Relaxed structures from a DFT study of the reaction MoO2I* → MoOI* + O* on Mo(110) precovered with 6.2 O per nm²

They can include metastable forms and reference structures, such as a clean host or a free molecule. Learned potentials proposed many of the starting structures, and made any amorphous part.

A slab (Mo64O7), relaxed in rev-vdW-DF2 with the first 32 atoms held:
71
Lattice="10.9074 0 0 -3.6358 10.2836 0 0 0 22.5" pbc="T T F"
Mo 0 0 6
Mo 2.727 0 6
Mo 5.454 0 6
Mo 8.181 0 6
Mo -0.909 2.571 6
Mo 1.818 2.571 6
Mo 4.545 2.571 6
Mo 7.272 2.571 6
Mo -1.818 5.142 6
Mo 0.909 5.142 6
Mo 3.636 5.142 6
Mo 6.363 5.142 6
Mo -2.727 7.713 6
Mo 0 7.713 6
Mo 2.727 7.713 6
Mo 5.454 7.713 6
Mo 0.909 1.285 8.226
Mo 3.636 1.285 8.226
Mo 6.363 1.285 8.226
Mo 9.089 1.285 8.226
Mo 0 3.856 8.226
Mo 2.727 3.856 8.226
Mo 5.454 3.856 8.226
Mo 8.181 3.856 8.226
Mo -0.909 6.427 8.226
Mo 1.818 6.427 8.226
Mo 4.545 6.427 8.226
Mo 7.272 6.427 8.226
Mo -1.818 8.998 8.226
Mo 0.909 8.998 8.226
Mo 3.636 8.998 8.226
Mo 6.363 8.998 8.226
Mo 0.945 5.139 10.445
Mo 3.651 5.135 10.416
Mo 2.729 7.692 10.439
Mo 1.826 10.264 10.43
Mo -0.875 2.565 10.514
Mo 1.836 2.583 10.469
Mo 4.543 2.57 10.451
Mo 7.277 2.559 10.499
Mo -1.794 5.132 10.458
Mo 6.354 5.137 10.486
Mo -2.711 7.692 10.46
Mo 0.007 7.707 10.45
Mo 5.455 7.697 10.488
Mo -3.619 10.267 10.484
Mo -0.899 10.28 10.472
Mo 4.551 10.262 10.505
Mo 3.745 1.206 12.565
Mo -0.887 6.359 12.586
Mo 1.843 6.414 12.554
Mo -1.717 8.899 12.611
Mo 0.973 8.987 12.591
Mo 1.02 1.145 12.728
Mo 9.19 1.211 12.746
Mo 6.356 1.378 12.702
Mo -0.026 3.823 12.711
Mo 2.72 3.846 12.665
Mo 8.204 3.787 12.681
Mo 5.39 3.938 12.691
Mo 7.371 6.324 12.678
Mo 4.489 6.505 12.695
Mo 6.519 8.908 12.722
Mo 3.63 9.103 12.69
O 1.438 2.816 13.826
O 5.908 5.584 13.834
O 4.998 8.118 13.837
O 10.546 0.234 13.911
O 7.665 0.418 13.893
O 9.513 2.906 13.9
O 6.735 3.009 13.875
